Relaxed surfaces of YRh2 (P63/mmc)

Miller indices refer to the conventional cell with roughly a = 5.3 Å, c = 8.6 Å. A slab's termination, or an adsorbate's site, needn't be the most stable one. Unless it was free, the lattice is the bulk crystal's, which may come from another functional.

A (10-10) slab (24 Rh and 12 Y atoms), relaxed in r2SCAN:
36
Lattice="5.299 0 0 0 8.6839 0 0 0 27.5703" pbc="T T F"
Y 0 4.775 7.689
Rh 2.649 6.513 7.672
Y 0 8.251 7.689
Rh 1.287 2.171 8.566
Rh 4.012 2.171 8.566
Rh 2.649 0.002 9.192
Rh 2.649 4.34 9.192
Rh 1.31 6.513 9.922
Rh 3.989 6.513 9.922
Y 0 0.582 10.75
Rh 2.649 2.171 10.788
Y 0 3.76 10.75
Rh 0 6.513 12.19
Y 2.649 4.932 12.253
Y 2.649 8.093 12.253
Rh 1.333 2.171 13.034
Rh 3.966 2.171 13.034
Rh 0 0 13.785
Rh 0 4.342 13.785
Rh 1.333 6.513 14.536
Rh 3.966 6.513 14.536
Y 2.649 0.59 15.317
Y 2.649 3.752 15.317
Rh 0 2.171 15.38
Y 0 4.924 16.82
Rh 2.649 6.513 16.782
Y 0 8.102 16.82
Rh 1.31 2.171 17.649
Rh 3.989 2.171 17.649
Rh 2.649 4.344 18.378
Rh 2.649 8.681 18.378
Rh 1.287 6.513 19.004
Rh 4.012 6.513 19.004
Y 0 0.433 19.882
Rh 2.649 2.171 19.899
Y 0 3.909 19.882

A (10-12) slab (32 Rh and 16 Y atoms), relaxed in r2SCAN:
48
Lattice="5.299 0 0 0 12.6351 0 0 0 27.7085" pbc="T T F"
Y 0 3.442 7.887
Rh 1.32 0.665 8.333
Rh 3.979 0.665 8.333
Y 2.649 10.475 8.453
Rh 0 6.419 8.776
Rh 2.649 2.615 9.236
Rh 0 8.892 9.158
Y 2.649 7.106 9.427
Rh 0 11.536 9.628
Rh 1.307 4.642 10.215
Rh 3.992 4.642 10.215
Y 0 1.867 10.676
Y 2.649 12.607 10.852
Rh 1.353 9.875 11.198
Rh 3.946 9.875 11.198
Y 0 7.15 11.551
Rh 2.649 3.023 11.85
Rh 2.649 5.662 12.263
Rh 0 11.892 12.309
Rh 2.649 8.248 12.737
Y 0 4.131 12.912
Rh 1.34 1.319 13.361
Rh 3.959 1.319 13.361
Y 2.649 11.226 13.771
Y 0 9.314 13.937
Rh 1.309 6.585 14.348
Rh 3.99 6.585 14.348
Y 2.649 3.773 14.797
Rh 0 12.291 14.972
Rh 0 2.242 15.445
Rh 2.649 8.647 15.4
Rh 0 4.882 15.859
Y 2.649 0.754 16.158
Rh 1.296 10.664 16.511
Rh 4.003 10.664 16.511
Y 0 7.933 16.856
Y 2.649 6.037 17.033
Rh 1.343 3.262 17.493
Rh 3.956 3.262 17.493
Rh 2.649 9.004 18.08
Y 0 0.799 18.282
Rh 0 5.289 18.473
Rh 2.649 11.647 18.551
Rh 2.649 1.485 18.933
Y 0 10.064 19.255
Rh 1.33 7.24 19.375
Rh 3.969 7.24 19.375
Y 2.649 4.463 19.821

A (0001) slab (32 Rh and 16 Y atoms), relaxed in r2SCAN with the first 26 atoms held:
48
Lattice="5.299 0 0 0 9.1781 0 0 0 32.6677" pbc="T T F"
Y 2.649 1.53 11.992
Y 0 6.119 11.992
Rh 0 0 12.573
Rh 2.649 4.589 12.573
Y 0 3.059 13.154
Y 2.649 7.648 13.154
Rh 1.339 0.773 14.744
Rh 3.96 0.773 14.744
Rh 2.649 3.043 14.744
Rh 1.311 5.362 14.744
Rh 3.988 5.362 14.744
Rh 0 7.632 14.744
Y 0 3.059 16.334
Y 2.649 7.648 16.334
Rh 0 0 16.915
Rh 2.649 4.589 16.915
Y 2.649 1.53 17.496
Y 0 6.119 17.496
Rh 0 1.546 19.086
Rh 1.311 3.816 19.086
Rh 3.988 3.816 19.086
Rh 2.649 6.135 19.086
Rh 1.339 8.405 19.086
Rh 3.96 8.405 19.086
Y 2.649 1.53 20.676
Y 0 6.119 20.676
Y 2.649 7.632 7.802
Rh 2.649 4.894 8.176
Rh 0 8.787 8.272
Y 0 5.677 8.663
Y 2.649 1.83 8.759
Rh 0 1.483 10.342
Rh 2.649 6.084 10.43
Rh 1.312 3.754 10.476
Rh 3.987 3.754 10.476
Rh 1.348 8.374 10.471
Rh 3.951 8.374 10.471
Rh 0 0.006 21.22
Rh 2.649 4.567 21.235
Y 0 3.068 21.728
Y 2.649 7.647 22.226
Rh 1.32 0.859 23.297
Rh 3.979 0.859 23.297
Rh 1.291 5.296 23.315
Rh 4.008 5.296 23.315
Rh 0 7.641 23.298
Rh 2.649 3.066 23.393
Y 0 3.076 24.786

A (10-11) slab (48 Rh and 24 Y atoms), relaxed in r2SCAN:
72
Lattice="10.1729 0 0 -2.7602 10.2322 0 0 0 27.472" pbc="T T F"
Rh 3.502 0.947 8.045
Rh 1.08 0.298 8.118
Y 5.519 9.76 8.194
Y 6.997 4.587 8.253
Rh 0.029 5.492 8.25
Y 1.574 3.116 8.624
Y 0.212 8.34 8.611
Rh 5.584 0.134 9.364
Rh 4.908 2.695 9.36
Rh 4.354 5.274 9.477
Rh 3.635 7.84 9.469
Rh 7.352 1.982 9.775
Rh 6.051 7.121 9.767
Rh -0.307 1.274 10.049
Rh -1.004 3.875 10.059
Rh -1.617 6.397 10.074
Rh -2.318 9 10.063
Y 1.484 5.886 10.521
Y 2.751 0.741 10.625
Rh 3.502 3.676 11.282
Rh 2.121 8.811 11.291
Y 6.507 4.51 11.394
Y 5.128 9.604 11.37
Rh 0.969 3.001 11.636
Rh -0.396 8.13 11.658
Y 5.504 1.484 12.107
Rh 8.569 2.322 12.103
Y 4.148 6.607 12.138
Rh 7.228 7.432 12.115
Y 0.433 0.115 12.807
Y -0.895 5.249 12.769
Rh 2.108 4.699 13.348
Rh 2.794 2.112 13.37
Rh 1.434 7.23 13.359
Rh 0.726 9.813 13.376
Rh 4.647 3.993 13.736
Rh 3.278 9.121 13.736
Rh 7.891 0.77 14.102
Rh 7.199 3.301 14.096
Rh 6.491 5.884 14.113
Rh 5.817 8.416 14.124
Y 0.08 2.767 14.665
Y -1.353 7.866 14.703
Y 3.778 6.508 15.334
Rh 2.116 0.56 15.369
Y 5.181 1.398 15.365
Rh 0.697 5.682 15.357
Rh 8.321 4.985 15.814
Rh 6.956 10.114 15.836
Y 2.797 3.51 16.102
Y 1.418 8.604 16.078
Rh 5.804 4.303 16.181
Rh 4.424 9.439 16.19
Y 7.935 2.141 16.847
Y 6.441 7.229 16.951
Rh 0.819 1.608 17.423
Rh 0.07 4.115 17.409
Rh -0.631 6.718 17.398
Rh -1.244 9.24 17.413
Rh 3.333 0.9 17.697
Rh 1.874 5.993 17.705
Rh 4.29 5.275 18.003
Rh 3.571 7.84 17.995
Rh 5.778 0.187 18.112
Rh 5.101 2.748 18.108
Y 6.351 9.999 18.848
Y 7.714 4.775 18.861
Rh 7.896 7.622 19.222
Y 0.928 8.528 19.219
Y 2.406 3.355 19.278
Rh 7.184 1.935 19.427
Rh -0.568 2.584 19.354

A (10-13) slab (40 Rh and 20 Y atoms), relaxed in r2SCAN with the first 18 atoms held:
60
Lattice="5.299 0 0 2.6495 16.277 0 0 0 27.3285" pbc="T T F"
Rh 3.96 14.208 11.522
Rh 6.638 14.208 11.522
Y 2.649 0.713 11.647
Rh 5.299 4.782 12.334
Rh 2.649 8.514 12.547
Rh 5.299 12.246 12.759
Y 5.299 0.039 13.446
Rh 1.339 2.821 13.571
Rh 3.96 2.821 13.571
Y 2.649 5.617 13.687
Rh 5.299 14.712 13.771
Y 5.299 7.53 13.854
Rh 3.988 10.326 13.97
Rh 6.609 10.326 13.97
Y 2.649 13.108 14.095
Rh 2.649 0.901 14.782
Rh 5.299 4.633 14.995
Rh 2.649 8.365 15.208
Rh 2.649 15.835 7.884
Rh 2.649 3.774 8.115
Y 5.299 7.819 8.508
Y 2.649 13.245 8.697
Y 5.299 15.436 8.769
Rh 3.981 10.562 8.925
Rh 6.617 10.562 8.925
Y 5.299 4.356 8.96
Rh 2.649 6.115 8.957
Rh 1.327 1.776 9.163
Rh 3.972 1.776 9.163
Rh 2.649 8.607 9.879
Rh 5.299 12.461 10.057
Rh 2.649 16.111 10.394
Y 2.649 3.904 10.937
Rh 1.293 6.696 11.125
Rh 4.006 6.696 11.125
Y 5.299 9.464 11.263
Rh 5.299 2.298 11.365
Y 2.649 11.41 11.394
Y 5.299 12.383 15.838
Rh 3.964 15.181 16.014
Rh 6.634 15.181 16.014
Y 5.299 1.775 16.078
Rh 2.649 10.864 16.167
Y 2.649 3.689 16.277
Rh 1.356 6.45 16.426
Rh 3.943 6.45 16.426
Y 5.299 9.219 16.599
Rh 2.649 13.357 17.356
Rh 2.649 0.644 17.497
Rh 5.299 4.526 17.662
Rh 3.995 11.313 18.323
Rh 6.603 11.313 18.323
Y 5.299 13.924 18.549
Rh 1.33 2.56 18.601
Rh 3.969 2.56 18.601
Rh 5.299 7.012 18.599
Y 2.649 8.753 18.579
Y 2.649 16.256 18.686
Y 2.649 5.314 19.035
Rh 5.299 9.345 19.455

A (11-22) slab (40 Rh and 20 Y atoms), relaxed in r2SCAN:
60
Lattice="9.1781 0 0 0 10.1729 0 0 0 26.6083" pbc="T T F"
Rh 1.591 5.606 7.962
Y 6.26 6.597 8.412
Y 7.552 1.699 8.48
Rh 3.831 4.877 8.843
Rh 0.749 10.104 8.824
Y 1.663 2.76 8.915
Rh 8.494 4.821 8.926
Rh 9.11 7.34 8.944
Rh 5.224 9.962 8.922
Rh 4.579 2.21 8.984
Y 2.972 7.901 8.986
Rh 6.16 4.124 9.878
Rh 7.589 9.296 9.882
Y 3.009 0.43 10.781
Y 1.574 5.492 10.755
Rh 4.629 6.062 11.009
Rh 5.379 8.555 11.013
Rh 9.112 0.969 11.057
Rh 3.825 3.538 11.107
Rh 8.413 3.457 11.05
Rh 0.736 8.624 11.058
Y 7.666 6.504 11.338
Y 6.079 1.424 11.382
Rh 3.045 7.872 12.114
Rh 1.538 2.768 12.155
Y 6.113 4.157 12.992
Y 7.652 9.239 12.986
Rh 3.812 2.117 13.298
Rh 0 4.653 13.304
Rh 0.783 7.205 13.255
Rh 5.366 7.189 13.31
Rh 4.589 9.739 13.304
Rh 8.395 2.101 13.353
Y 1.526 0.067 13.622
Y 3.065 5.148 13.617
Rh 6.133 1.434 14.494
Rh 7.64 6.538 14.453
Y 3.099 7.881 15.226
Y 1.512 2.801 15.27
Rh 5.353 5.767 15.501
Rh 8.442 0.681 15.55
Rh 3.799 0.75 15.596
Rh 4.549 3.243 15.599
Rh 0.765 5.848 15.558
Rh 0.066 8.336 15.552
Y 6.169 8.875 15.827
Y 7.604 3.813 15.853
Rh 1.589 0.009 16.727
Rh 3.018 5.182 16.73
Y 6.206 1.404 17.623
Rh 4.599 7.095 17.624
Rh 0.068 1.965 17.664
Rh 0.684 4.484 17.682
Y 7.515 6.545 17.694
Rh 3.954 9.516 17.686
Rh 5.347 4.428 17.766
Rh 8.429 9.374 17.784
Y 1.626 7.607 18.128
Y 2.918 2.708 18.197
Rh 7.587 3.699 18.647

A (11-20) slab (32 Rh and 16 Y atoms), relaxed in r2SCAN:
48
Lattice="8.6839 0 0 0 9.1781 0 0 0 25.8694" pbc="T T F"
Rh 2.171 4.127 7.898
Rh 6.513 5.051 7.898
Y 4.824 3 8.846
Y 8.202 3 8.846
Y 0.482 6.178 8.846
Y 3.86 6.178 8.846
Rh 2.171 1.541 9.14
Rh 6.513 7.637 9.14
Rh 0 0 9.272
Rh 4.342 0 9.272
Rh 6.513 0.873 10.153
Rh 2.171 8.305 10.153
Rh 2.171 3.783 10.417
Rh 6.513 5.395 10.417
Y 0.581 1.542 11.634
Y 3.761 1.542 11.634
Rh 6.513 3.06 11.551
Rh 0 4.589 11.596
Rh 4.342 4.589 11.596
Rh 2.171 6.118 11.551
Y 4.923 7.636 11.634
Y 8.103 7.636 11.634
Rh 6.513 0.763 12.805
Rh 2.171 8.415 12.805
Rh 2.171 3.826 13.065
Rh 6.513 5.352 13.065
Y 4.923 3.047 14.235
Y 8.103 3.047 14.235
Y 0.581 6.131 14.235
Y 3.761 6.131 14.235
Rh 0 0 14.274
Rh 4.342 0 14.274
Rh 2.171 1.529 14.318
Rh 6.513 7.649 14.318
Rh 6.513 0.806 15.452
Rh 2.171 8.372 15.452
Rh 2.171 3.716 15.716
Rh 6.513 5.462 15.716
Rh 0 4.589 16.598
Rh 4.342 4.589 16.598
Rh 6.513 3.048 16.73
Rh 2.171 6.13 16.73
Y 0.482 1.589 17.023
Y 3.86 1.589 17.023
Y 4.824 7.589 17.023
Y 8.202 7.589 17.023
Rh 6.513 0.462 17.971
Rh 2.171 8.716 17.971

A (21-30) slab (48 Rh and 24 Y atoms), relaxed in r2SCAN:
72
Lattice="8.6839 0 0 0 14.0197 0 0 0 25.1288" pbc="T T F"
Y 4.721 13.32 7.783
Y 8.304 13.32 7.783
Rh 6.513 5.777 7.943
Rh 2.171 4.833 8.08
Rh 2.171 11.504 8.2
Rh 6.513 1.392 8.466
Rh 4.347 10.149 8.572
Rh 8.679 10.149 8.572
Y 0.463 7.018 8.714
Y 3.879 7.018 8.714
Rh 6.513 8.571 8.704
Rh 2.171 13.902 8.994
Y 4.829 3.768 9.065
Y 8.197 3.768 9.065
Rh 6.513 11.157 9.23
Rh 2.171 9.369 9.595
Rh 2.171 2.543 9.714
Rh 0.022 0.988 10.021
Rh 4.32 0.988 10.021
Rh 6.513 6.55 10.347
Rh 6.513 13.545 10.289
Rh 2.171 5.019 10.599
Y 0.575 12.019 10.638
Y 3.767 12.019 10.638
Rh 6.513 2.044 11.076
Y 4.931 9.001 11.145
Y 8.095 9.001 11.145
Rh 2.171 7.492 11.384
Rh 2.171 0.537 11.522
Rh 4.347 6.007 11.656
Rh 8.678 6.007 11.656
Rh 6.513 4.475 11.92
Rh 6.513 11.531 11.895
Y 0.578 3.034 12.191
Y 3.764 3.034 12.191
Rh 2.171 9.984 12.179
Rh 6.513 7.04 12.95
Y 4.919 13.99 12.938
Y 8.106 13.99 12.938
Rh 2.171 5.493 13.234
Rh 2.171 12.549 13.208
Rh 0.005 11.017 13.472
Rh 4.337 11.017 13.472
Rh 6.513 2.467 13.607
Rh 6.513 9.532 13.744
Y 0.589 8.023 13.983
Y 3.753 8.023 13.983
Rh 2.171 0.961 14.053
Y 4.917 5.005 14.491
Y 8.109 5.005 14.491
Rh 6.513 12.005 14.529
Rh 2.171 3.479 14.84
Rh 2.171 10.474 14.781
Rh 4.364 2.017 15.108
Rh 8.662 2.017 15.108
Rh 6.513 0.462 15.414
Rh 6.513 7.655 15.533
Rh 2.171 5.867 15.899
Rh 6.513 3.122 16.135
Y 0.487 13.256 16.064
Y 3.855 13.256 16.064
Rh 2.171 8.453 16.424
Y 4.805 10.006 16.415
Y 8.221 10.006 16.415
Rh 0.005 6.874 16.557
Rh 4.337 6.874 16.557
Rh 2.171 1.612 16.663
Rh 6.513 5.52 16.929
Rh 6.513 12.191 17.049
Rh 2.171 11.247 17.186
Y 0.379 3.704 17.346
Y 3.962 3.704 17.346

A (20-21) slab (40 Rh and 20 Y atoms), relaxed in r2SCAN with the first 23 atoms held:
60
Lattice="5.299 0 0 2.6495 17.9638 0 0 0 26.0222" pbc="T T F"
Rh 2.649 11.421 11.199
Y 5.299 7.394 11.717
Y 2.649 2.806 12.087
Rh 2.649 8.927 12.139
Rh 3.988 17.916 12.115
Rh 6.609 17.916 12.115
Rh 2.649 15.619 12.308
Rh 5.299 4.347 12.477
Y 5.299 10.469 12.529
Rh 3.988 13.323 12.501
Rh 6.609 13.323 12.501
Y 2.649 5.88 12.899
Rh 5.299 1.853 13.417
Y 5.299 15.79 13.935
Rh 1.339 8.348 14.334
Rh 3.96 8.348 14.334
Y 2.649 11.201 14.305
Rh 2.649 17.323 14.357
Rh 5.299 6.051 14.526
Y 2.649 0.901 14.748
Rh 1.339 3.755 14.719
Rh 3.96 3.755 14.719
Rh 5.299 12.743 14.695
Y 5.3 3.886 7.703
Rh 1.3 1.181 7.819
Rh 3.998 1.181 7.818
Rh 5.299 10.418 7.855
Rh 2.651 5.529 8.077
Y 2.649 11.35 8.106
Rh 5.299 16.746 8.067
Rh 3.958 14.479 8.197
Rh 6.64 14.478 8.196
Y 5.296 7.353 8.409
Rh 2.65 3.06 9.052
Y 2.649 16.887 9.14
Y 5.299 12.419 9.827
Rh 2.649 0.568 9.961
Rh 4 9.492 9.963
Rh 6.597 9.492 9.964
Rh 2.65 7.219 10.092
Y 5.299 1.98 10.32
Rh 1.298 4.96 10.269
Rh 4.001 4.96 10.27
Rh 2.649 13.877 10.282
Y 5.299 15.486 10.673
Y 2.65 14.248 15.027
Rh 5.299 10.221 15.684
Y 2.649 6.38 16.07
Rh 3.992 16.661 16.514
Rh 6.606 16.661 16.515
Rh 5.299 7.68 16.574
Y 5.299 1.411 16.667
Rh 5.299 14.443 16.703
Rh 3.943 12.202 16.837
Rh 6.655 12.202 16.837
Rh 2.649 3.306 16.901
Y 2.65 9.594 17.108
Y 5.299 4.765 17.198
Rh 2.65 0.838 17.447
Y 2.65 14.742 18.132

A (20-23) slab (48 Rh and 24 Y atoms), relaxed in r2SCAN with the first 30 atoms held:
72
Lattice="5.299 0 0 2.6495 22.1624 0 0 0 26.7702" pbc="T T F"
Rh 2.649 3.955 11.185
Y 5.299 21.269 11.246
Y 2.649 14.105 11.423
Rh 1.311 6.136 11.928
Rh 3.988 6.136 11.928
Rh 2.649 17.202 11.947
Rh 2.649 19.864 12.084
Rh 5.299 0.363 12.221
Rh 3.96 11.429 12.24
Rh 6.638 11.429 12.24
Y 5.299 3.46 12.745
Y 5.299 18.458 12.922
Y 5.299 8.763 13.044
Rh 5.299 13.61 12.983
Y 2.649 1.599 13.222
Rh 2.649 4.695 13.745
Rh 3.96 15.792 13.726
Rh 6.638 15.792 13.726
Rh 2.649 7.357 13.882
Rh 2.649 10.019 14.019
Rh 3.988 21.085 14.038
Rh 6.609 21.085 14.038
Y 2.649 13.115 14.543
Y 5.299 5.952 14.72
Rh 5.299 1.104 14.781
Y 2.649 18.418 14.842
Y 5.299 11.255 15.02
Rh 1.339 3.285 15.524
Rh 3.96 3.285 15.524
Rh 5.299 14.351 15.543
Y 5.299 1.759 7.764
Y 5.299 17.136 8.009
Rh 2.649 0.552 8.535
Rh 5.299 20.205 8.544
Rh 2.649 3.308 8.664
Rh 3.989 14.376 8.843
Rh 6.609 14.376 8.843
Y 2.649 20.869 9.123
Y 2.649 6.226 9.198
Y 2.649 11.68 9.349
Rh 2.649 16.447 9.438
Y 5.299 4.357 9.708
Rh 5.299 7.525 10.136
Rh 3.998 18.592 10.17
Rh 6.6 18.592 10.17
Rh 1.308 1.771 10.436
Rh 3.991 1.771 10.436
Rh 5.299 10.045 10.378
Rh 5.299 12.792 10.398
Y 5.299 15.924 10.974
Y 2.649 8.831 11.197
Rh 5.299 16.986 15.64
Rh 5.299 19.629 15.729
Rh 1.307 8.589 15.813
Rh 3.992 8.589 15.813
Y 2.649 0.589 16.294
Rh 2.649 10.729 16.542
Y 2.649 15.61 16.745
Y 2.649 6.179 16.829
Y 2.649 20.84 17.049
Rh 3.987 12.799 17.12
Rh 6.611 12.799 17.12
Rh 5.299 1.921 17.308
Rh 5.299 4.556 17.39
Rh 5.299 7.033 17.438
Rh 3.942 18.251 17.484
Rh 6.656 18.251 17.484
Y 5.299 10.106 17.984
Rh 5.299 20.501 18.146
Y 2.649 3.01 18.398
Rh 1.315 0.444 18.886
Rh 3.983 0.444 18.886

A (11-23) slab (48 Rh and 24 Y atoms), relaxed in r2SCAN with the first 29 atoms held:
72
Lattice="9.1781 0 0 4.589 11.7723 0 0 0 27.0159" pbc="T T F"
Rh 6.135 3.015 11.548
Y 3.059 6.834 11.452
Rh 9.951 8.911 11.538
Rh 5.362 8.892 11.559
Y 7.648 10.969 11.645
Rh 4.589 11.397 12.037
Y 6.119 0.054 12.429
Rh 3.816 2.111 12.536
Rh 8.405 2.131 12.515
Rh 7.632 8.007 12.525
Y 10.708 4.188 12.622
Rh 4.589 4.617 13.014
Y 7.648 5.045 13.406
Rh 1.546 1.226 13.503
Rh 5.362 7.122 13.492
Rh 9.951 7.103 13.513
Y 12.237 9.18 13.599
Rh 9.178 9.609 13.991
Y 6.119 10.037 14.384
Rh 3.816 0.342 14.469
Rh 8.405 0.322 14.49
Rh 3.043 6.218 14.48
Y 6.119 2.399 14.576
Rh 9.178 2.828 14.968
Y 3.059 3.256 15.361
Rh 9.951 5.333 15.447
Rh 5.362 5.314 15.468
Rh 10.724 11.21 15.457
Y 7.648 7.391 15.553
Y 2.638 3.109 7.771
Rh 0.813 0.91 7.922
Rh 9.009 3.186 8.365
Y 6.199 3.582 8.571
Rh 3.994 5.6 8.676
Rh 8.358 5.852 8.722
Y 10.797 7.617 8.654
Rh 7.607 11.73 8.843
Rh 4.574 7.996 9.223
Y 7.503 8.682 9.254
Y 7.599 0.566 9.47
Rh 10.733 4.92 9.637
Rh 5.394 10.625 9.593
Rh 9.838 10.663 9.703
Rh 4.651 1.441 10.029
Y 1.426 1.808 10.492
Rh 12.212 9.702 10.534
Rh 3.812 3.9 10.566
Rh 8.409 4.014 10.686
Y 6.143 6.012 10.7
Rh 9.16 6.481 11.09
Rh 4.562 7.744 15.939
Y 10.738 8.21 16.312
Rh 12.975 10.237 16.319
Rh 7.613 4.49 16.447
Rh 8.44 10.334 16.447
Y 1.451 0.643 16.512
Rh 4.66 1.006 16.979
Rh 5.272 3.537 17.29
Rh 6.135 9.366 17.332
Rh 9.979 3.583 17.405
Y 7.611 1.856 17.524
Y 2.953 5.514 17.713
Rh 9.158 6.152 17.797
Rh 3.025 2.485 18.157
Rh 3.813 8.479 18.298
Rh 8.492 8.611 18.301
Y 6.278 6.72 18.416
Y 10.825 10.604 18.477
Rh 4.489 11.058 18.649
Rh 0.818 1.568 19.091
Rh 10.761 7.702 19.101
Y 7.256 11.102 19.248

A (10-13) slab (80 Rh and 40 Y atoms), relaxed in r2SCAN:
120
Lattice="5.299 0 0 0 32.5541 0 0 0 27.5413" pbc="T T F"
Rh 0 32.127 7.892
Rh 2.649 3.779 8.135
Rh 0 20.054 8.089
Y 0 7.808 8.525
Y 2.649 24.106 8.498
Y 0 29.526 8.682
Y 2.649 13.181 8.848
Y 2.649 31.715 8.77
Rh 1.321 10.576 8.947
Rh 3.978 10.576 8.947
Y 0 15.492 8.938
Rh 0 22.392 8.936
Rh 1.331 26.836 8.924
Rh 3.968 26.836 8.924
Y 0 4.35 8.974
Rh 2.649 6.121 8.968
Y 2.649 20.662 8.955
Rh 1.328 1.779 9.184
Rh 3.971 1.779 9.184
Rh 1.307 18.091 9.217
Rh 3.992 18.091 9.217
Rh 2.649 8.615 9.904
Rh 0 24.877 9.886
Rh 0 12.51 10.018
Rh 2.649 28.75 10.037
Rh 2.649 16 10.071
Rh 0 32.384 10.398
Y 0 20.184 10.937
Y 2.649 3.897 10.955
Rh 1.292 6.689 11.134
Rh 4.007 6.689 11.134
Rh 1.358 22.949 11.111
Rh 3.941 22.949 11.111
Y 0 9.46 11.266
Y 2.649 25.727 11.255
Rh 0 2.283 11.395
Rh 2.649 18.52 11.378
Y 0 27.68 11.371
Y 2.649 11.383 11.468
Rh 1.333 14.258 11.525
Rh 3.966 14.258 11.525
Rh 1.315 30.501 11.524
Rh 3.984 30.501 11.524
Y 2.649 0.704 11.657
Y 0 17.028 11.688
Rh 0 4.761 12.314
Rh 2.649 21.002 12.278
Rh 2.649 8.483 12.576
Rh 0 24.749 12.554
Rh 0 12.268 12.698
Rh 2.649 28.521 12.715
Y 2.649 16.281 13.411
Y 0 0.044 13.501
Rh 1.34 2.822 13.607
Rh 3.959 2.822 13.607
Rh 1.306 19.085 13.59
Rh 3.993 19.085 13.59
Y 2.649 5.621 13.693
Y 0 21.878 13.673
Rh 0 14.712 13.771
Y 2.649 23.803 13.848
Rh 2.649 30.989 13.771
Y 0 7.546 13.869
Rh 1.34 26.602 13.934
Rh 3.959 26.602 13.934
Rh 1.306 10.339 13.951
Rh 3.993 10.339 13.951
Y 0 29.381 14.04
Y 2.649 13.143 14.131
Rh 2.649 0.903 14.826
Rh 0 17.156 14.844
Rh 0 4.675 14.988
Rh 2.649 20.941 14.966
Rh 0 24.663 15.228
Rh 2.649 8.422 15.264
Y 0 12.397 15.853
Y 2.649 28.72 15.885
Rh 1.333 15.166 16.016
Rh 3.966 15.166 16.016
Rh 1.315 31.477 16.017
Rh 3.984 31.477 16.017
Y 2.649 18.041 16.073
Rh 0 27.141 16.147
Y 0 1.745 16.171
Rh 2.649 10.904 16.163
Y 2.649 3.698 16.286
Y 0 19.964 16.275
Rh 1.358 6.475 16.43
Rh 3.941 6.475 16.43
Rh 1.292 22.735 16.407
Rh 4.007 22.735 16.407
Y 0 9.24 16.604
Y 2.649 25.527 16.587
Rh 0 29.594 17.143
Rh 2.649 0.674 17.504
Rh 2.649 13.424 17.471
Rh 0 16.914 17.523
Rh 2.649 20.809 17.637
Rh 0 4.548 17.655
Rh 1.307 11.333 18.324
Rh 3.992 11.333 18.324
Rh 1.328 27.646 18.357
Rh 3.971 27.646 18.357
Rh 1.331 2.588 18.618
Rh 3.968 2.588 18.618
Rh 0 7.032 18.605
Y 2.649 8.762 18.586
Y 0 13.932 18.603
Rh 1.321 18.848 18.594
Rh 3.978 18.848 18.594
Rh 2.649 23.304 18.573
Y 0 25.074 18.567
Y 2.649 16.244 18.693
Y 2.649 30.263 18.771
Y 0 32.452 18.86
Y 2.649 5.318 19.044
Y 0 21.616 19.016
Rh 2.649 25.645 19.406
Rh 0 9.37 19.452
Rh 0 29.851 19.65
